Relaxed surfaces of Sc4Si4S4SrCaY2 (P21/m)

Miller indices refer to the conventional cell with roughly a = 7.6 Å, b = 4.0 Å, c = 21.3 Å, beta = 90.1°. A slab's termination, or an adsorbate's site, needn't be the most stable one. Unless it was free, the lattice is the bulk crystal's, which may come from another functional.

A (001) slab (2 Ca, 8 S, 8 Sc, 8 Si, 2 Sr and 4 Y atoms), relaxed in r2SCAN:
32
Lattice="4.0228 0 0 0 7.6373 0 0 0 33.8342" pbc="T T F"
Sr 3.017 4.773 7.673
S 1.006 2.779 7.778
S 1.006 6.767 7.779
Ca 3.017 0.954 7.871
S 3.017 0.955 10.58
S 3.017 4.773 10.551
Y 1.006 2.864 10.709
Y 1.006 6.683 10.71
Sc 3.017 4.773 13.149
Sc 3.017 0.955 13.161
Si 1.006 2.865 13.628
Si 1.006 6.682 13.628
Si 1.006 0.955 15.26
Si 1.006 4.774 15.256
Sc 3.017 2.865 15.82
Sc 3.017 6.682 15.818
Sc 1.006 0.956 18.016
Sc 1.006 4.772 18.015
Si 3.017 2.864 18.578
Si 3.017 6.683 18.575
Si 3.017 0.955 20.207
Si 3.017 4.772 20.206
Sc 1.006 2.864 20.685
Sc 1.006 6.682 20.673
Y 3.017 0.955 23.125
Y 3.017 4.773 23.125
S 1.006 2.864 23.283
S 1.006 6.683 23.254
Ca 1.006 6.683 25.964
S 3.017 0.871 26.055
S 3.017 4.858 26.056
Sr 1.006 2.864 26.161

A (001) slab with Ca2S4Sr2 beyond the crystal's formula (4 Ca, 12 S, 8 Sc, 8 Si, 4 Sr and 4 Y atoms), relaxed in r2SCAN:
40
Lattice="4.0228 0 0 0 7.6373 0 0 0 39.8638" pbc="T T F"
S 3.017 4.879 7.69
S 3.017 0.883 7.819
Sr 1.006 2.871 7.751
Ca 1.006 6.705 7.964
Ca 3.017 0.961 10.739
Sr 3.017 4.776 10.712
S 1.006 2.788 10.808
S 1.006 6.766 10.827
S 3.017 0.958 13.556
S 3.017 4.776 13.597
Y 1.006 2.862 13.728
Y 1.006 6.691 13.733
Sc 3.017 0.956 16.158
Sc 3.017 4.776 16.174
Si 1.006 2.865 16.643
Si 1.006 6.686 16.645
Si 1.006 0.957 18.27
Si 1.006 4.775 18.276
Sc 3.017 2.864 18.832
Sc 3.017 6.686 18.835
Sc 1.006 0.951 21.029
Sc 1.006 4.773 21.032
Si 3.017 2.862 21.588
Si 3.017 6.68 21.594
Si 3.017 0.951 23.218
Si 3.017 4.772 23.221
Sc 1.006 2.861 23.689
Sc 1.006 6.681 23.706
Y 3.017 0.946 26.131
Y 3.017 4.775 26.136
S 1.006 2.861 26.267
S 1.006 6.679 26.308
S 3.017 0.871 29.037
S 3.017 4.849 29.055
Ca 1.006 6.677 29.125
Sr 1.006 2.861 29.152
Ca 3.017 0.932 31.9
S 1.006 6.754 32.045
Sr 3.017 4.766 32.112
S 1.006 2.758 32.174

A (001) slab with S4Sc8Si8Y4 beyond the crystal's formula (2 Ca, 12 S, 16 Sc, 16 Si, 2 Sr and 8 Y atoms), relaxed in r2SCAN:
56
Lattice="4.0228 0 0 0 7.6373 0 0 0 49.4642" pbc="T T F"
S 3.017 0.959 7.585
S 3.017 4.778 7.584
Y 1.006 2.869 7.993
Y 1.006 6.687 7.994
Sc 3.017 0.959 10.269
Sc 3.017 4.778 10.269
Si 1.006 2.869 10.794
Si 1.006 6.687 10.795
Si 1.006 0.959 12.412
Si 1.006 4.778 12.412
Sc 3.017 2.868 12.968
Sc 3.017 6.687 12.97
Sc 1.006 0.956 15.17
Sc 1.006 4.777 15.169
Si 3.017 2.866 15.725
Si 3.017 6.685 15.731
Si 3.017 0.956 17.36
Si 3.017 4.777 17.355
Sc 1.006 2.866 17.827
Sc 1.006 6.685 17.843
Y 3.017 0.951 20.274
Y 3.017 4.78 20.267
S 1.006 2.864 20.407
S 1.006 6.686 20.447
S 3.017 0.872 23.216
S 3.017 4.854 23.157
Sr 1.006 2.853 23.291
Ca 1.006 6.691 23.261
Ca 3.017 0.944 26.203
Sr 3.017 4.782 26.173
S 1.006 6.764 26.248
S 1.006 2.781 26.307
S 3.017 0.949 29.017
S 3.017 4.771 29.057
Y 1.006 2.855 29.197
Y 1.006 6.684 29.19
Sc 3.017 0.951 31.621
Sc 3.017 4.769 31.637
Si 1.006 2.859 32.109
Si 1.006 6.679 32.105
Si 1.006 0.95 33.733
Si 1.006 4.769 33.739
Sc 3.017 2.858 34.296
Sc 3.017 6.68 34.294
Sc 1.006 0.948 36.494
Sc 1.006 4.767 36.496
Si 3.017 2.857 37.052
Si 3.017 6.676 37.052
Si 3.017 0.948 38.67
Si 3.017 4.767 38.67
Sc 1.006 2.857 39.196
Sc 1.006 6.676 39.195
Y 3.017 0.948 41.47
Y 3.017 4.767 41.471
S 1.006 2.858 41.88
S 1.006 6.676 41.88
